Relaxed surfaces of Cu2HgSiSe2S2 (C2)

Miller indices refer to the conventional cell with roughly a = 12.0 Å, b = 5.7 Å, c = 5.7 Å, beta = 117.1°. A slab's termination, or an adsorbate's site, needn't be the most stable one. Unless it was free, the lattice is the bulk crystal's, which may come from another functional.

A (100) slab (4 Cu, 2 Hg, 4 S, 4 Se and 2 Si atoms), relaxed in r2SCAN:
16
Lattice="5.6052 0 0 0 5.6129 0 0 0 24.72" pbc="T T F"
Cu 0.101 0.102 8.177
Se 4.346 1.892 8.178
S 1.366 4.021 8.371
Hg 2.842 0.221 9.611
Si 0.077 2.982 9.733
S 1.212 1.725 11.071
Se 4.358 4.219 11.152
Cu 2.736 2.839 12.348
Cu 5.539 0.357 12.372
S 4.015 1.471 13.649
Se 1.555 4.59 13.568
Si 2.88 0.214 14.987
Hg 0.04 2.975 15.109
S 4.169 4.788 16.349
Se 1.544 1.304 16.542
Cu 2.903 3.095 16.543

A (100) slab with CO added as an adsorbate (1 C, 8 Cu, 4 Hg, 1 O, 8 S, 8 Se and 4 Si atoms), relaxed in r2SCAN with the first 18 atoms held:
34
Lattice="5.6052 5.6129 0 -5.6052 5.6129 0 0 0 24.72" pbc="T T F"
Cu 0.101 0.102 6.927
Se -1.259 1.892 6.928
Cu 0.101 5.714 6.927
Se -1.259 7.505 6.928
S 1.366 4.021 7.121
S 1.366 9.634 7.121
Hg -2.763 5.834 8.361
Hg 2.842 5.834 8.361
Si 0.077 2.982 8.483
Si 0.077 8.595 8.483
S 1.212 1.725 9.821
S 1.212 7.338 9.821
Se -1.248 4.219 9.902
Se -1.248 9.832 9.902
Cu -0.066 0.357 11.122
Cu 2.736 2.839 11.098
Cu -0.066 5.97 11.122
Cu 2.736 8.452 11.098
Se -4.074 4.563 12.31
Se 1.577 4.623 12.319
S -1.61 7.055 12.403
S 4.042 7.112 12.396
Si -2.738 5.767 13.725
Si 2.889 5.882 13.738
Hg 0.09 2.994 13.84
Hg 0.001 8.589 13.844
S -1.458 4.72 15.07
S 4.151 4.809 15.102
Cu 2.911 3.089 15.264
Se -4.041 6.898 15.283
Se 1.605 7.048 15.252
Cu -2.176 2.8 15.936
C -1.304 2.153 17.404
O -0.847 1.734 18.353

A (100) slab (8 Cu, 4 Hg, 8 S, 8 Se and 4 Si atoms), relaxed in r2SCAN with the first 18 atoms held:
32
Lattice="5.6052 5.6129 0 -5.6052 5.6129 0 0 0 24.72" pbc="T T F"
Cu 0.101 0.102 6.927
Se -1.259 1.892 6.928
Cu 0.101 5.714 6.927
Se -1.259 7.505 6.928
S 1.366 4.021 7.121
S 1.366 9.634 7.121
Hg -2.763 5.834 8.361
Hg 2.842 5.834 8.361
Si 0.077 2.982 8.483
Si 0.077 8.595 8.483
S 1.212 1.725 9.821
S 1.212 7.338 9.821
Se -1.248 4.219 9.902
Se -1.248 9.832 9.902
Cu -0.066 0.357 11.122
Cu 2.736 2.839 11.098
Cu -0.066 5.97 11.122
Cu 2.736 8.452 11.098
Se -4.049 4.588 12.318
Se 1.555 4.59 12.319
S -1.592 7.082 12.396
S 4.016 7.082 12.396
Si -2.725 5.825 13.738
Si 2.881 5.826 13.736
Hg 0.033 2.977 13.858
Hg 0.03 8.589 13.85
S -1.429 4.798 15.102
S 4.167 4.786 15.099
Cu -2.679 3.091 15.288
Cu 2.904 3.089 15.287
Se -4.066 6.915 15.289
Se 1.548 6.926 15.286

A (100) slab (8 Cu, 4 Hg, 8 S, 8 Se and 4 Si atoms), relaxed in HSE06+D4 with the first 18 atoms held:
32
Lattice="5.6052 5.6129 0 -5.6052 5.6129 0 0 0 24.72" pbc="T T F"
Cu 0.101 0.102 6.927
Se -1.259 1.892 6.928
Cu 0.101 5.714 6.927
Se -1.259 7.505 6.928
S 1.366 4.021 7.121
S 1.366 9.634 7.121
Hg -2.763 5.834 8.361
Hg 2.842 5.834 8.361
Si 0.077 2.982 8.483
Si 0.077 8.595 8.483
S 1.212 1.725 9.821
S 1.212 7.338 9.821
Se -1.248 4.219 9.902
Se -1.248 9.832 9.902
Cu -0.066 0.357 11.122
Cu 2.736 2.839 11.098
Cu -0.066 5.97 11.122
Cu 2.736 8.452 11.098
Se -4.032 4.602 12.291
Se 1.573 4.602 12.291
S -1.587 7.095 12.41
S 4.018 7.095 12.41
Si -2.726 5.831 13.71
Si 2.879 5.831 13.71
Hg 0.05 3.007 13.769
Hg 0.05 8.62 13.769
S -1.437 4.769 15.033
S 4.168 4.769 15.033
Se -4.117 6.901 15.204
Se 1.488 6.901 15.204
Cu -2.757 3.095 15.264
Cu 2.848 3.095 15.264

A (100) slab with CO added as an adsorbate (1 C, 8 Cu, 4 Hg, 1 O, 8 S, 8 Se and 4 Si atoms), relaxed in HSE06+D4 with the first 18 atoms held:
34
Lattice="5.6052 5.6129 0 -5.6052 5.6129 0 0 0 24.72" pbc="T T F"
Cu 0.101 0.102 6.927
Se -1.259 1.892 6.928
Cu 0.101 5.714 6.927
Se -1.259 7.505 6.928
S 1.366 4.021 7.121
S 1.366 9.634 7.121
Hg -2.763 5.834 8.361
Hg 2.842 5.834 8.361
Si 0.077 2.982 8.483
Si 0.077 8.595 8.483
S 1.212 1.725 9.821
S 1.212 7.338 9.821
Se -1.248 4.219 9.902
Se -1.248 9.832 9.902
Cu -0.066 0.357 11.122
Cu 2.736 2.839 11.098
Cu -0.066 5.97 11.122
Cu 2.736 8.452 11.098
Se -4.055 4.579 12.286
Se 1.587 4.625 12.292
S -1.608 7.067 12.417
S 4.037 7.111 12.404
Hg 0.083 3.011 13.747
Si -2.737 5.774 13.704
Si 2.885 5.869 13.708
Hg 0.033 8.608 13.756
S -1.447 4.713 15.01
S 4.161 4.781 15.03
Cu 2.858 3.091 15.24
Se -4.096 6.888 15.203
Se 1.556 7.016 15.177
Cu -2.227 2.791 15.84
C -1.317 2.041 17.294
O -0.861 1.55 18.197

A (100) slab with H added as an adsorbate (4 Cu, 1 H, 2 Hg, 4 S, 4 Se and 2 Si atoms, net moment 0.1 μB), relaxed in r2SCAN with the first 11 atoms held:
17
Lattice="5.6052 0 0 0 5.6129 0 0 0 24.72" pbc="T T F"
Cu 0.101 0.102 6.927
Se 4.346 1.892 6.928
S 1.366 4.021 7.121
Hg 2.843 0.221 8.361
Si 0.077 2.982 8.483
S 1.212 1.725 9.821
Se 4.358 4.219 9.902
Cu 5.539 0.357 11.122
Cu 2.736 2.839 11.098
Se 1.555 4.59 12.318
S 4.015 1.471 12.399
Si 2.914 0.248 13.721
Hg 0.23 3.132 14.013
S 4.123 4.972 15.196
H 4.833 2.196 15.271
Cu 3.424 2.929 15.272
Se 1.782 1.363 15.366

A (100) slab with H added as an adsorbate (4 Cu, 1 H, 2 Hg, 4 S, 4 Se and 2 Si atoms, net moment 1 μB), relaxed in r2SCAN with the first 11 atoms held:
17
Lattice="5.6052 0 0 0 5.6129 0 0 0 24.72" pbc="T T F"
Cu 0.101 0.102 6.927
Se 4.346 1.892 6.928
S 1.366 4.021 7.121
Hg 2.843 0.221 8.361
Si 0.077 2.982 8.483
S 1.212 1.725 9.821
Se 4.358 4.219 9.902
Cu 5.539 0.357 11.122
Cu 2.736 2.839 11.098
Se 1.555 4.59 12.318
S 4.015 1.471 12.399
Si 2.899 0.198 13.73
Hg 0.077 2.937 13.846
S 4.161 4.704 15.049
Se 1.55 1.268 15.281
Cu 2.614 3.288 15.675
H 1.732 3.691 16.843

A (100) slab with H added as an adsorbate (4 Cu, 1 H, 2 Hg, 4 S, 4 Se and 2 Si atoms), relaxed in r2SCAN with the first 11 atoms held:
17
Lattice="5.6052 0 0 0 5.6129 0 0 0 24.72" pbc="T T F"
Cu 0.101 0.102 6.927
Se 4.346 1.892 6.928
S 1.366 4.021 7.121
Hg 2.843 0.221 8.361
Si 0.077 2.982 8.483
S 1.212 1.725 9.821
Se 4.358 4.219 9.902
Cu 5.539 0.357 11.122
Cu 2.736 2.839 11.098
Se 1.555 4.59 12.318
S 4.015 1.471 12.399
H 4.666 2.208 13.386
Si 2.796 0.214 13.743
Hg 0.291 3.493 14.691
S 3.98 5.015 15.326
Se 1.654 1.301 15.397
Cu 2.923 3.167 15.371

A (100) slab (4 Cu, 2 Hg, 4 S, 4 Se and 2 Si atoms), relaxed in r2SCAN with the first 11 atoms held:
16
Lattice="5.6052 0 0 0 5.6129 0 0 0 24.72" pbc="T T F"
Cu 0.101 0.102 6.927
Se 4.346 1.892 6.928
S 1.366 4.021 7.121
Hg 2.843 0.221 8.361
Si 0.077 2.982 8.483
S 1.212 1.725 9.821
Se 4.358 4.219 9.902
Cu 5.539 0.357 11.122
Cu 2.736 2.839 11.098
Se 1.555 4.59 12.318
S 4.015 1.471 12.399
Si 2.879 0.218 13.734
Hg 0.046 2.983 13.859
S 4.165 4.786 15.093
Se 1.541 1.298 15.293
Cu 2.894 3.093 15.279

A (100) slab (4 Cu, 2 Hg, 4 S, 4 Se and 2 Si atoms), relaxed in HSE06+D4 with the first 11 atoms held:
16
Lattice="5.6052 0 0 0 5.6129 0 0 0 24.72" pbc="T T F"
Cu 0.101 0.102 6.927
Se 4.346 1.892 6.928
S 1.366 4.021 7.121
Hg 2.843 0.221 8.361
Si 0.077 2.982 8.483
S 1.212 1.725 9.821
Se 4.358 4.219 9.902
Cu 5.539 0.357 11.122
Cu 2.736 2.839 11.098
Se 1.555 4.59 12.318
S 4.015 1.471 12.399
Si 2.879 0.212 13.712
Hg 0.036 2.977 13.787
S 4.175 4.771 15.038
Se 1.505 1.287 15.222
Cu 2.869 3.09 15.273

A (100) slab with H added as an adsorbate (4 Cu, 1 H, 2 Hg, 4 S, 4 Se and 2 Si atoms, net moment 1 μB), relaxed in HSE06+D4 with the first 11 atoms held:
17
Lattice="5.6052 0 0 0 5.6129 0 0 0 24.72" pbc="T T F"
Cu 0.101 0.102 6.927
Se 4.346 1.892 6.928
S 1.366 4.021 7.121
Hg 2.843 0.221 8.361
Si 0.077 2.982 8.483
S 1.212 1.725 9.821
Se 4.358 4.219 9.902
Cu 5.539 0.357 11.122
Cu 2.736 2.839 11.098
Se 1.555 4.59 12.318
S 4.015 1.471 12.399
Si 2.889 0.206 13.704
Hg 0.063 2.944 13.782
S 4.177 4.723 14.996
Se 1.525 1.276 15.223
Cu 2.658 3.26 15.642
H 1.751 3.707 16.784

A (001) slab (12 Cu, 6 Hg, 12 S, 12 Se and 6 Si atoms), relaxed in r2SCAN+rVV10 with the first 22 atoms held:
48
Lattice="5.5845 0 0 0 11.8365 0 0 0 29.0293" pbc="T T F"
Se 4.394 0.574 11.308
Se 1.602 6.492 11.308
Hg 2.813 2.568 12.033
Hg 0.02 8.486 12.033
Se 4.394 4.562 12.758
Se 1.602 10.48 12.758
Cu 5.567 0.325 13.422
Cu 2.775 6.244 13.422
S 1.257 2.098 14.051
S 4.049 8.017 14.051
Si 0.102 3.852 14.515
Si 2.894 9.77 14.515
S 1.257 5.605 14.978
S 4.049 11.524 14.978
Cu 2.775 1.46 15.608
Cu 5.567 7.378 15.608
Se 4.394 3.142 16.272
Se 1.602 9.06 16.272
Hg 2.813 5.136 16.996
Hg 0.02 11.054 16.996
Se 1.602 1.212 17.721
Se 4.394 7.13 17.721
Se 4.328 1.714 7.728
Se 1.859 8.237 7.691
Hg 3.535 10.829 7.776
Cu 3.112 3.43 8.859
S 4.066 5.491 8.877
Cu 0.181 9.409 8.852
S 1.208 11.394 9.099
Si 0.066 1.317 9.531
Si 2.875 7.16 9.468
S 1.186 3.088 9.997
S 4.03 8.913 10.137
Cu 5.471 4.91 10.545
Cu 2.757 10.77 10.635
Cu 5.55 2.852 18.394
Cu 2.678 8.712 18.485
S 1.238 4.709 18.893
S 3.979 10.534 19.033
Si 2.858 0.469 19.499
Si 0.083 6.462 19.561
S 4 2.228 19.93
Cu 2.973 4.213 20.177
S 1.274 8.131 20.153
Cu 0.319 10.192 20.171
Se 1.536 0.072 21.301
Hg 0.743 2.793 21.254
Se 4.652 5.385 21.338

A (100) slab (8 Cu, 4 Hg, 8 S, 8 Se and 4 Si atoms), relaxed in r2SCAN+rVV10 with the first 10 atoms held:
32
Lattice="5.5845 0 0 0 5.5881 0 0 0 35.1687" pbc="T T F"
Si 2.894 0.223 14.956
Hg 0.02 3.017 14.956
S 4.049 4.594 16.301
Se 1.602 1.457 16.394
Cu 5.567 0.095 17.583
Cu 2.775 3.22 17.586
Se 4.394 1.858 18.775
S 1.257 4.309 18.868
Hg 2.813 0.298 20.213
Si 0.102 3.092 20.213
Cu 0.137 0.11 8.191
Se 4.36 1.896 8.158
S 1.416 4.01 8.35
Hg 2.892 0.212 9.606
Si 0.127 2.969 9.705
S 1.251 1.702 11.04
Se 4.384 4.185 11.138
Cu 5.562 0.344 12.333
Cu 2.765 2.805 12.315
Se 1.605 4.574 13.518
S 4.048 1.443 13.611
S 1.255 1.872 21.558
Se 4.397 4.329 21.651
Cu 2.77 2.971 22.836
Cu 5.557 0.51 22.853
Se 1.591 4.718 24.031
S 4.044 1.613 24.128
Si 2.919 0.345 25.464
Hg 0.099 3.102 25.562
S 4.208 4.893 26.819
Se 1.568 1.419 27.011
Cu 2.93 3.205 26.978
